Relaxed structures: P4/nmm BiOI(001) on F-43m BeS(100)

8 cells of BiOI(001) on 10 of BeS(100), with [1-10] along [02-1]; the film is strained by −3.7% and −3.7% in the plane and +7.1% along its normal. The learned potential PET-MAD placed the film on the substrate, for up to three pairs of terminations. DFT then relaxed up to 6 Å on each side of the interface, with the rest of the substrate held and the rest of the film rigid, and the same atoms of each slab alone.

The interface (80 Be, 32 Bi, 32 I, 32 O and 80 S atoms), relaxed in r2SCAN+rVV10:
256
Lattice="-3.4399 10.3196 0 -10.3196 -3.4399 0 0 0 50.4" pbc="T T F"
Be -6.879 0.002 6.777
Be 0 0.002 6.777
Be -10.319 3.442 6.777
Be -3.439 3.442 6.777
Be -6.879 6.881 6.777
S -6.879 -1.857 6.942
S -10.322 -1.58 6.941
S -10.319 1.583 6.942
S -3.44 1.583 6.942
S -6.882 1.859 6.941
S -6.879 5.022 6.942
S -10.322 5.299 6.941
S -3.443 5.299 6.941
S -3.439 8.462 6.942
S -6.882 8.739 6.941
Be -8.601 -1.721 8.193
Be -8.599 1.717 8.195
Be -5.161 1.719 8.193
Be -1.719 1.717 8.195
Be -12.039 5.157 8.195
Be -8.601 5.159 8.193
Be -5.159 5.157 8.195
Be -1.721 5.159 8.193
Be -8.599 8.596 8.195
Be -5.161 8.598 8.193
S -8.594 -0.001 9.419
S -5.166 -0.002 9.418
S -1.714 -0.001 9.419
S -12.034 3.439 9.419
S -8.605 3.438 9.418
S -5.154 3.439 9.419
S -1.726 3.438 9.418
S -12.045 6.878 9.418
S -8.594 6.879 9.419
S -5.166 6.878 9.418
Be -10.319 0 10.628
Be -6.88 0 10.636
Be -3.439 0 10.628
Be 0 0 10.636
Be -10.32 3.44 10.636
Be -6.879 3.44 10.628
Be -3.44 3.44 10.636
Be -10.319 6.88 10.628
Be -6.88 6.88 10.636
Be -3.439 6.88 10.628
S -10.32 -1.72 11.831
S -6.88 -1.72 11.831
S -10.32 1.72 11.831
S -6.88 1.72 11.831
S -3.44 1.72 11.831
S -10.32 5.16 11.831
S -6.88 5.16 11.831
S -3.44 5.16 11.831
S -6.88 8.6 11.831
S -3.44 8.6 11.831
Be -8.6 -1.72 13.047
Be -5.16 -1.72 13.047
Be -8.6 1.72 13.047
Be -5.16 1.72 13.047
Be -1.72 1.72 13.047
Be -12.04 5.16 13.047
Be -8.6 5.16 13.047
Be -5.16 5.16 13.047
Be -1.72 5.16 13.047
Be -5.16 8.6 13.047
S -8.6 0 14.264
S -5.16 0 14.264
S -1.72 0 14.264
S -12.04 3.44 14.264
S -8.6 3.44 14.264
S -5.16 3.44 14.264
S -1.72 3.44 14.264
S -12.04 6.88 14.264
S -8.6 6.88 14.264
S -5.16 6.88 14.264
Be -10.32 0 15.48
Be -6.88 0 15.48
Be -3.44 0 15.48
Be 0 0 15.48
Be -10.32 3.44 15.48
Be -6.88 3.44 15.48
Be -3.44 3.44 15.48
Be -10.32 6.88 15.48
Be -6.88 6.88 15.48
Be -3.44 6.88 15.48
S -10.32 -1.72 16.696
S -6.88 -1.72 16.696
S -10.32 1.72 16.696
S -6.88 1.72 16.696
S -3.44 1.72 16.696
S -10.32 5.16 16.696
S -6.88 5.16 16.696
S -3.44 5.16 16.696
S -6.88 8.6 16.696
S -3.44 8.6 16.696
Be -8.6 -1.72 17.912
Be -5.16 -1.72 17.912
Be -8.6 1.72 17.912
Be -5.16 1.72 17.912
Be -1.72 1.72 17.912
Be -12.04 5.16 17.912
Be -8.6 5.16 17.912
Be -5.16 5.16 17.912
Be -1.72 5.16 17.912
Be -5.16 8.6 17.912
S -8.6 0 19.128
S -5.16 0 19.128
S -1.72 0 19.128
S -12.04 3.44 19.128
S -8.6 3.44 19.128
S -5.16 3.44 19.128
S -1.72 3.44 19.128
S -12.04 6.88 19.128
S -8.6 6.88 19.128
S -5.16 6.88 19.128
Be -10.314 -0.003 20.321
Be -3.455 0.01 20.344
Be 0 -0.001 20.332
Be -6.88 3.438 20.339
Be -3.446 3.419 20.344
Be -10.314 3.461 20.344
Be -10.304 6.87 20.345
Be -3.445 6.885 20.321
Be -6.872 -0.003 20.351
Be -6.888 6.882 20.351
S -6.854 -1.74 21.538
S -6.862 1.727 21.528
S -6.898 5.15 21.526
S -6.902 8.619 21.537
S -10.32 -1.703 21.588
S -10.306 1.687 21.573
S -3.459 1.723 21.553
S -10.302 5.158 21.555
S -3.452 5.195 21.576
S -3.439 8.585 21.587
Be -8.505 -1.726 22.805
Be -5.156 -1.719 22.804
Be -12.036 1.72 22.843
Be -8.508 1.723 22.806
Be -5.188 1.748 22.802
Be -1.797 1.731 22.824
Be -11.967 5.145 22.825
Be -8.57 5.129 22.8
Be -5.255 5.154 22.807
Be -5.253 8.605 22.805
Be -10.308 -0.03 23.319
Be -3.45 6.888 23.316
S -8.505 -0.009 23.97
S -5.301 0.014 24.044
S -1.629 0 24.041
S -11.981 3.439 24.023
S -8.683 3.423 24.026
S -1.778 3.438 24.02
S -5.077 3.455 24.029
S -12.134 6.879 24.043
S -8.459 6.863 24.042
S -5.253 6.888 23.969
Be -10.296 6.775 24.442
Be -3.465 0.109 24.466
Be -6.88 3.432 24.726
I -6.879 3.4 27.329
I -3.427 1.654 27.384
I -10.338 5.144 27.4
I -8.604 -0.043 27.513
I -1.714 5.131 27.478
I -5.147 6.85 27.512
I -8.595 8.57 27.48
I -3.435 10.28 27.492
Bi -6.008 0.8 29.382
Bi -9.476 2.533 29.381
Bi -0.853 2.542 29.355
Bi -4.277 4.276 29.379
Bi -7.746 6.008 29.381
Bi -11.192 7.7 29.365
Bi -2.58 7.706 29.359
Bi -6 9.428 29.366
O -6.872 -0.886 30.648
O -4.301 -0.036 30.646
O -10.321 0.831 30.643
O -7.734 1.687 30.64
O -5.161 2.542 30.641
O -11.172 3.402 30.647
O -2.581 3.402 30.646
O -8.595 4.27 30.641
O -6.018 5.116 30.639
O -3.438 5.976 30.643
O -9.453 6.841 30.647
O -6.883 7.7 30.648
O -9.459 -1.756 30.652
O -1.724 0.824 30.65
O -12.032 5.988 30.651
O -4.298 8.561 30.652
Bi -8.599 -0.036 31.918
Bi -3.439 1.684 31.918
Bi -6.879 3.404 31.918
Bi -10.319 5.124 31.918
Bi -1.719 5.124 31.918
Bi -5.159 6.844 31.918
Bi -8.599 8.564 31.918
Bi -3.439 10.284 31.918
I -6.019 0.822 33.865
I -9.459 2.542 33.865
I -0.859 2.542 33.865
I -4.299 4.262 33.865
I -7.739 5.982 33.865
I -11.178 7.702 33.865
I -2.579 7.702 33.865
I -6.019 9.422 33.865
I -8.599 -0.037 37.305
I -3.439 1.683 37.305
I -6.879 3.403 37.305
I -10.319 5.123 37.305
I -1.719 5.123 37.305
I -5.159 6.843 37.305
I -8.599 8.563 37.305
I -3.439 10.283 37.305
Bi -6.022 0.824 39.248
Bi -9.462 2.544 39.248
Bi -0.862 2.544 39.248
Bi -4.302 4.264 39.248
Bi -7.742 5.984 39.248
Bi -11.182 7.703 39.248
Bi -2.582 7.703 39.248
Bi -6.022 9.423 39.248
O -9.46 -1.757 40.522
O -6.881 -0.898 40.522
O -4.301 -0.037 40.522
O -10.321 0.822 40.522
O -1.721 0.822 40.522
O -7.74 1.683 40.522
O -5.161 2.542 40.522
O -11.18 3.402 40.522
O -2.581 3.402 40.522
O -8.601 4.262 40.522
O -6.02 5.122 40.522
O -12.041 5.982 40.522
O -3.441 5.982 40.522
O -9.46 6.842 40.522
O -6.881 7.702 40.522
O -4.301 8.562 40.522
Bi -8.602 -0.036 41.8
Bi -3.442 1.684 41.8
Bi -6.882 3.404 41.8
Bi -10.322 5.124 41.8
Bi -1.722 5.124 41.8
Bi -5.162 6.844 41.8
Bi -8.602 8.564 41.8
Bi -3.442 10.284 41.8
I -6.018 0.826 43.735
I -9.458 2.546 43.735
I -0.858 2.546 43.735
I -4.298 4.266 43.735
I -7.738 5.986 43.735
I -11.178 7.706 43.735
I -2.578 7.706 43.735
I -6.018 9.426 43.735

The strained slab of P4/nmm BiOI(001) alone (32 Bi, 32 I and 32 O atoms), relaxed in r2SCAN+rVV10:
96
Lattice="-3.4399 10.3196 0 -10.3196 -3.4399 0 0 0 30.24" pbc="T T F"
I -8.595 -0.038 6.97
I -3.435 1.683 6.969
I -6.877 3.403 6.971
I -10.314 5.123 6.971
I -1.715 5.123 6.97
I -5.156 6.844 6.97
I -8.595 8.562 6.968
I -3.435 10.284 6.971
Bi -6.019 0.822 8.904
Bi -9.459 2.543 8.904
Bi -0.86 2.544 8.904
Bi -4.3 4.263 8.904
Bi -7.739 5.984 8.904
Bi -11.178 7.702 8.905
Bi -2.58 7.704 8.903
Bi -6.02 9.423 8.903
O -9.458 -1.758 10.181
O -6.877 -0.898 10.179
O -4.298 -0.038 10.182
O -10.318 0.823 10.18
O -1.718 0.821 10.18
O -7.738 1.682 10.182
O -5.157 2.542 10.179
O -11.178 3.402 10.182
O -2.579 3.403 10.182
O -8.597 4.263 10.179
O -6.019 5.122 10.182
O -12.039 5.982 10.18
O -3.437 5.983 10.18
O -9.458 6.843 10.181
O -6.877 7.703 10.18
O -4.298 8.563 10.182
Bi -8.598 -0.036 11.455
Bi -3.439 1.684 11.455
Bi -6.879 3.404 11.455
Bi -10.318 5.124 11.455
Bi -1.719 5.124 11.455
Bi -5.159 6.844 11.455
Bi -8.599 8.564 11.455
Bi -3.439 10.284 11.455
I -6.018 0.822 13.402
I -9.458 2.542 13.402
I -0.858 2.542 13.402
I -4.298 4.262 13.402
I -7.738 5.982 13.402
I -11.178 7.702 13.402
I -2.578 7.702 13.402
I -6.018 9.422 13.402
I -8.598 -0.037 16.842
I -3.439 1.683 16.842
I -6.878 3.403 16.842
I -10.318 5.122 16.842
I -1.719 5.122 16.842
I -5.159 6.843 16.842
I -8.598 8.562 16.842
I -3.439 10.282 16.842
Bi -6.022 0.823 18.784
Bi -9.462 2.543 18.784
Bi -0.862 2.543 18.784
Bi -4.302 4.263 18.784
Bi -7.742 5.983 18.784
Bi -11.181 7.703 18.784
Bi -2.582 7.703 18.784
Bi -6.022 9.423 18.784
O -9.46 -1.758 20.059
O -6.881 -0.898 20.058
O -4.3 -0.038 20.059
O -10.32 0.822 20.058
O -1.721 0.822 20.058
O -7.74 1.682 20.059
O -5.161 2.542 20.058
O -11.18 3.402 20.059
O -2.58 3.402 20.059
O -8.6 4.262 20.058
O -6.02 5.122 20.059
O -12.04 5.982 20.058
O -3.441 5.982 20.058
O -9.46 6.842 20.059
O -6.881 7.702 20.058
O -4.3 8.562 20.059
Bi -8.601 -0.036 21.336
Bi -3.442 1.684 21.336
Bi -6.882 3.404 21.336
Bi -10.321 5.123 21.336
Bi -1.722 5.123 21.336
Bi -5.162 6.843 21.336
Bi -8.601 8.563 21.336
Bi -3.442 10.283 21.336
I -6.018 0.826 23.272
I -9.458 2.546 23.272
I -0.858 2.546 23.272
I -4.298 4.266 23.272
I -7.738 5.986 23.272
I -11.178 7.706 23.272
I -2.578 7.706 23.272
I -6.018 9.426 23.272

The interface (80 Be, 32 Bi, 32 I, 32 O and 80 S atoms), relaxed in r2SCAN+rVV10:
256
Lattice="-3.4399 10.3196 0 -10.3196 -3.4399 0 0 0 53.76" pbc="T T F"
S -6.883 -1.716 7.242
S -10.322 1.724 7.242
S -3.443 1.724 7.242
S -6.883 5.164 7.242
S -3.443 8.604 7.242
Be -8.174 -1.722 8.666
Be -5.594 -1.722 8.667
Be -11.614 1.718 8.666
Be -9.034 1.718 8.667
Be -4.734 1.718 8.666
Be -2.154 1.718 8.667
Be -12.473 5.158 8.667
Be -8.174 5.158 8.666
Be -5.594 5.158 8.667
Be -4.734 8.598 8.666
S -8.6 -0.002 9.759
S -5.164 -0.002 9.76
S -1.72 -0.002 9.759
S -12.04 3.438 9.759
S -8.604 3.438 9.76
S -5.16 3.438 9.759
S -1.725 3.438 9.76
S -12.044 6.878 9.76
S -8.6 6.878 9.759
S -5.164 6.878 9.76
Be -10.322 -3.418 10.986
Be -10.322 -0.024 10.981
Be -6.882 0.022 10.986
Be -3.442 -0.024 10.981
Be -6.882 3.416 10.981
Be -10.322 3.462 10.986
Be -3.442 3.462 10.986
Be -10.322 6.855 10.981
Be -6.882 6.901 10.986
Be -3.442 6.855 10.981
S -10.319 -1.719 12.201
S -6.879 -1.723 12.178
S -10.319 1.717 12.178
S -6.88 1.721 12.201
S -3.44 1.717 12.178
S -10.319 5.161 12.201
S -6.879 5.157 12.178
S -3.44 5.16 12.201
S -6.88 8.6 12.201
S -3.44 8.597 12.178
Be -8.6 -1.72 13.398
Be -5.16 -1.72 13.398
Be -8.6 1.72 13.398
Be -5.16 1.72 13.398
Be -1.72 1.72 13.398
Be -12.04 5.16 13.398
Be -8.6 5.16 13.398
Be -5.16 5.16 13.398
Be -1.72 5.16 13.398
Be -5.16 8.6 13.398
S -8.6 0 14.614
S -5.16 0 14.614
S -1.72 0 14.614
S -12.04 3.44 14.614
S -8.6 3.44 14.614
S -5.16 3.44 14.614
S -1.72 3.44 14.614
S -12.04 6.88 14.614
S -8.6 6.88 14.614
S -5.16 6.88 14.614
Be -10.32 0 15.831
Be -6.88 0 15.831
Be -3.44 0 15.831
Be 0 0 15.831
Be -10.32 3.44 15.831
Be -6.88 3.44 15.831
Be -3.44 3.44 15.831
Be -10.32 6.88 15.831
Be -6.88 6.88 15.831
Be -3.44 6.88 15.831
S -10.32 -1.72 17.047
S -6.88 -1.72 17.047
S -10.32 1.72 17.047
S -6.88 1.72 17.047
S -3.44 1.72 17.047
S -10.32 5.16 17.047
S -6.88 5.16 17.047
S -3.44 5.16 17.047
S -6.88 8.6 17.047
S -3.44 8.6 17.047
Be -8.6 -1.72 18.263
Be -5.16 -1.72 18.263
Be -8.6 1.72 18.263
Be -5.16 1.72 18.263
Be -1.72 1.72 18.263
Be -12.04 5.16 18.263
Be -8.6 5.16 18.263
Be -5.16 5.16 18.263
Be -1.72 5.16 18.263
Be -5.16 8.6 18.263
S -8.6 0 19.479
S -5.16 0 19.479
S -1.72 0 19.479
S -12.04 3.44 19.479
S -8.6 3.44 19.479
S -5.16 3.44 19.479
S -1.72 3.44 19.479
S -12.04 6.88 19.479
S -8.6 6.88 19.479
S -5.16 6.88 19.479
Be -10.32 0 20.695
Be -6.88 0 20.695
Be -3.44 0 20.695
Be 0 0 20.695
Be -10.32 3.44 20.695
Be -6.88 3.44 20.695
Be -3.44 3.44 20.695
Be -10.32 6.88 20.695
Be -6.88 6.88 20.695
Be -3.44 6.88 20.695
S -10.319 -1.719 21.907
S -6.879 -1.719 21.898
S -10.319 1.721 21.898
S -6.882 1.72 21.913
S -3.44 1.72 21.898
S -10.321 5.161 21.915
S -6.88 5.16 21.898
S -3.439 5.158 21.913
S -6.878 8.6 21.915
S -3.439 8.6 21.897
Be -8.581 -1.717 23.112
Be -5.181 -1.718 23.116
Be -12.017 1.719 23.116
Be -8.624 1.723 23.119
Be -5.14 1.719 23.114
Be -1.737 1.721 23.11
Be -12.064 5.16 23.118
Be -8.578 5.163 23.117
Be -5.182 5.157 23.115
Be -5.133 8.6 23.119
S -8.603 0 24.343
S -5.162 0.002 24.344
S -1.71 0.008 24.34
S -12.042 3.437 24.344
S -8.602 3.445 24.346
S -5.162 3.435 24.343
S -1.714 3.436 24.341
S -12.046 6.887 24.339
S -8.599 6.884 24.345
S -5.155 6.874 24.343
Be -3.431 -0.406 25.442
Be -3.436 3.844 25.447
Be -10.328 6.471 25.447
Be -6.873 7.306 25.448
Be -10.317 -3.015 25.474
Be -10.318 -0.415 25.472
Be -6.886 0.416 25.458
Be -6.883 3.02 25.46
Be -10.325 3.865 25.456
Be -3.438 6.448 25.462
S -6.84 8.614 26.846
S -10.309 -1.713 26.884
S -6.906 1.717 26.866
S -3.431 5.137 26.861
S -10.356 5.174 26.855
I -7.519 -0.543 30.21
I -10.968 1.18 30.196
I -2.376 1.169 30.204
I -5.79 2.917 30.246
I -12.68 6.333 30.212
I -9.224 4.608 30.271
I -4.098 6.362 30.26
I -7.542 8.041 30.292
Bi -10.105 -1.401 32.155
Bi -4.945 0.321 32.162
Bi -8.386 2.037 32.16
Bi -11.825 3.758 32.16
Bi -3.224 3.758 32.159
Bi -6.664 5.477 32.169
Bi -10.108 7.2 32.165
Bi -4.943 8.921 32.163
O -8.39 -2.259 33.428
O -5.81 -1.401 33.432
O -3.228 -0.537 33.434
O -9.247 0.315 33.425
O -0.645 0.324 33.428
O -6.664 1.178 33.433
O -4.082 2.042 33.428
O -10.102 2.894 33.429
O -1.503 2.899 33.424
O -7.524 3.753 33.437
O -4.938 4.618 33.437
O -10.969 5.475 33.435
O -2.362 5.48 33.43
O -8.388 6.338 33.44
O -5.803 7.203 33.44
O -3.223 8.062 33.43
Bi -7.525 -0.54 34.706
Bi -10.965 1.18 34.706
Bi -2.365 1.18 34.706
Bi -5.805 2.9 34.706
Bi -9.245 4.62 34.706
Bi -12.685 6.34 34.706
Bi -4.085 6.34 34.706
Bi -7.525 8.06 34.706
I -10.105 -1.402 36.653
I -4.945 0.318 36.653
I -8.385 2.038 36.653
I -11.825 3.758 36.653
I -3.225 3.758 36.653
I -6.665 5.478 36.653
I -10.105 7.198 36.653
I -4.945 8.918 36.653
I -7.525 -0.541 40.093
I -10.965 1.179 40.093
I -2.365 1.179 40.093
I -5.805 2.899 40.093
I -9.245 4.619 40.093
I -12.685 6.338 40.093
I -4.085 6.339 40.093
I -7.525 8.058 40.093
Bi -10.108 -1.401 42.035
Bi -4.948 0.319 42.035
Bi -8.388 2.039 42.035
Bi -11.828 3.759 42.035
Bi -3.229 3.759 42.035
Bi -6.668 5.479 42.035
Bi -10.108 7.199 42.035
Bi -4.948 8.919 42.035
O -8.386 -2.262 43.309
O -5.807 -1.402 43.309
O -3.227 -0.542 43.309
O -9.247 0.318 43.309
O -0.647 0.318 43.309
O -6.667 1.178 43.309
O -4.087 2.038 43.309
O -10.107 2.898 43.309
O -1.507 2.898 43.309
O -7.527 3.758 43.309
O -4.947 4.618 43.309
O -10.967 5.478 43.309
O -2.367 5.478 43.309
O -8.387 6.338 43.309
O -5.807 7.198 43.309
O -3.227 8.058 43.309
Bi -7.528 -0.54 44.587
Bi -10.968 1.18 44.587
Bi -2.368 1.18 44.587
Bi -5.808 2.9 44.587
Bi -9.248 4.62 44.587
Bi -12.688 6.339 44.587
Bi -4.088 6.339 44.587
Bi -7.528 8.059 44.587
I -10.104 -1.398 46.523
I -4.944 0.322 46.523
I -8.384 2.042 46.523
I -11.824 3.762 46.523
I -3.225 3.762 46.523
I -6.664 5.482 46.523
I -10.104 7.202 46.523
I -4.944 8.922 46.523
